Relaxed point defects in Sr2AuAs (Fm-3m)

Each is one defect in a periodic cell, named by the atoms that it adds and removes. Nearby atoms may have rearranged, and its site needn't be the most stable one. Unless it was free, the lattice is the bulk crystal's, which may come from another functional.

One interstitial H atom (As12Au12HSr24, charge +1), loosely relaxed in r2SCAN+rVV10:
49
Lattice="-7.561 0 -7.561 -7.561 7.561 0 7.561 7.561 -7.561" pbc="T T T"
As -0.005 7.572 -15.036
Sr -1.919 9.482 -13.235
Sr -5.627 13.194 -13.236
Au -0.012 7.58 -11.451
As -3.782 7.571 -11.361
As -7.559 11.352 -11.365
Au -3.802 11.331 -11.344
Sr -9.433 5.68 -9.462
Sr -5.671 5.703 -9.462
Sr -1.889 5.662 -9.468
Sr 1.88 5.688 -9.471
Sr -5.667 9.442 -9.458
Sr 1.899 9.448 -9.477
Sr -13.179 9.484 -9.475
Sr -9.449 9.481 -9.462
Sr -1.909 9.468 -9.465
Sr -1.921 13.187 -9.481
Au -7.553 3.785 -7.587
As -3.771 3.797 -7.573
Au 0.003 3.796 -7.578
Au -11.345 7.576 -7.578
Au -3.776 7.573 -7.578
As 0.007 7.576 -7.612
Au 3.787 7.57 -7.593
As -3.787 11.348 -7.58
Au -0.004 11.357 -7.583
As -7.564 7.562 -7.538
Sr -5.644 1.952 -5.666
Sr -9.465 5.687 -5.684
Sr -5.647 5.671 -5.695
Sr -1.89 5.704 -5.691
Sr 1.893 5.665 -5.688
Sr 5.621 5.66 -5.675
Sr -1.885 9.443 -5.692
Sr -9.439 9.457 -5.691
Sr -5.666 9.486 -5.692
Sr 1.876 9.462 -5.692
As -7.56 3.796 -3.794
Au -3.76 3.812 -3.804
As 0.001 3.784 -3.79
Au 3.782 3.791 -3.794
As -11.332 7.573 -3.8
As -3.781 7.571 -3.79
Au -0.001 7.574 -3.787
Au -7.547 7.563 -3.746
Sr -1.935 1.954 -1.914
Sr -5.64 5.662 -1.912
H -7.564 7.59 -1.586
As -3.782 3.789 -0.019

One interstitial H atom (As12Au12HSr24, charge -1), loosely relaxed in r2SCAN+rVV10:
49
Lattice="-7.561 0 -7.561 -7.561 7.561 0 7.561 7.561 -7.561" pbc="T T T"
As -7.561 15.092 -15.104
As -3.774 11.322 -14.915
Sr -5.69 9.432 -13.208
Sr -1.868 9.408 -13.216
Sr -5.664 13.211 -13.211
As -3.784 7.543 -11.352
Au 0.041 7.581 -11.352
As -7.557 11.321 -11.352
Au -3.774 11.33 -11.364
Au -3.803 3.767 -11.269
Sr -5.72 5.691 -9.488
Sr -1.855 5.668 -9.506
Sr -9.44 9.405 -9.5
Sr -5.65 9.431 -9.476
Sr -1.896 9.463 -9.467
Sr -5.658 13.231 -9.459
Sr -1.883 13.201 -9.459
Sr 1.943 9.46 -9.41
As -3.785 3.755 -7.944
Au -7.558 3.76 -7.569
Au -11.341 7.547 -7.565
Au -3.787 7.556 -7.589
Au -7.553 11.317 -7.567
As -3.779 11.318 -7.599
As -0.006 7.538 -7.547
Au 3.781 7.524 -7.539
As -7.56 7.551 -7.546
Au -0.022 11.321 -7.549
Sr -5.624 1.939 -5.693
Sr -1.922 1.91 -5.695
Sr -5.609 5.601 -5.707
Sr -1.949 5.615 -5.722
Sr 1.912 5.602 -5.675
Sr -9.45 5.682 -5.656
Sr -1.928 9.433 -5.674
Sr -5.668 9.462 -5.673
Sr -1.927 13.203 -5.656
H -3.736 3.811 -5.421
As -3.784 0.009 -3.785
As -7.535 3.763 -3.79
As -0.031 3.76 -3.8
Au -7.564 7.53 -3.811
As -3.783 7.502 -3.808
Au -0.039 7.506 -3.819
Au -3.797 3.737 -3.656
Sr -1.944 1.909 -1.856
Sr -5.642 5.612 -1.87
Sr -1.933 5.588 -1.875
Sr -5.702 9.373 -1.929

One interstitial H atom (As12Au12HSr24, atomic moments summing to 0.5 μB), loosely relaxed in r2SCAN+rVV10:
49
Lattice="-7.561 0 -7.561 -7.561 7.561 0 7.561 7.561 -7.561" pbc="T T T"
As -3.779 11.326 -15.046
Sr -1.882 9.415 -13.228
Sr -5.665 13.201 -13.227
Au 0.018 7.559 -11.354
Au -3.777 11.326 -11.365
Au -3.787 3.761 -11.256
As -3.782 7.545 -11.349
As -7.557 11.322 -11.349
Sr -5.707 5.691 -9.475
Sr -1.857 5.662 -9.481
Sr -9.439 9.419 -9.479
Sr -5.658 9.426 -9.464
Sr -1.897 9.456 -9.459
Sr -5.668 13.229 -9.457
Sr -1.885 13.197 -9.458
Sr 1.91 9.43 -9.428
As -3.783 3.762 -7.783
Au -7.559 3.761 -7.568
Au -11.342 7.546 -7.562
As -7.559 7.547 -7.551
As -0.001 7.54 -7.551
Au -3.782 7.552 -7.58
Au -7.557 11.318 -7.562
As -3.781 11.32 -7.582
Au -0.018 11.321 -7.552
As -0.003 15.095 -7.551
Au 3.777 7.529 -7.549
Sr -5.668 1.899 -5.686
Sr -5.649 5.631 -5.696
Sr 1.906 5.618 -5.671
Sr -9.458 5.668 -5.664
Sr -1.91 5.655 -5.699
Sr -9.447 9.427 -5.689
Sr -1.905 9.43 -5.674
Sr 1.877 9.441 -5.662
Sr -5.669 9.459 -5.669
Sr -1.915 13.213 -5.665
H -3.758 3.767 -5.47
As -3.784 0.003 -3.788
As -7.542 3.763 -3.792
As -0.027 3.759 -3.791
Au -7.565 7.535 -3.8
As -3.783 7.513 -3.796
Au -0.014 7.528 -3.809
Au -3.791 3.752 -3.737
Sr -1.916 1.888 -1.87
Sr -5.673 5.642 -1.876
Sr -1.899 5.621 -1.881
Sr -5.688 9.387 -1.917
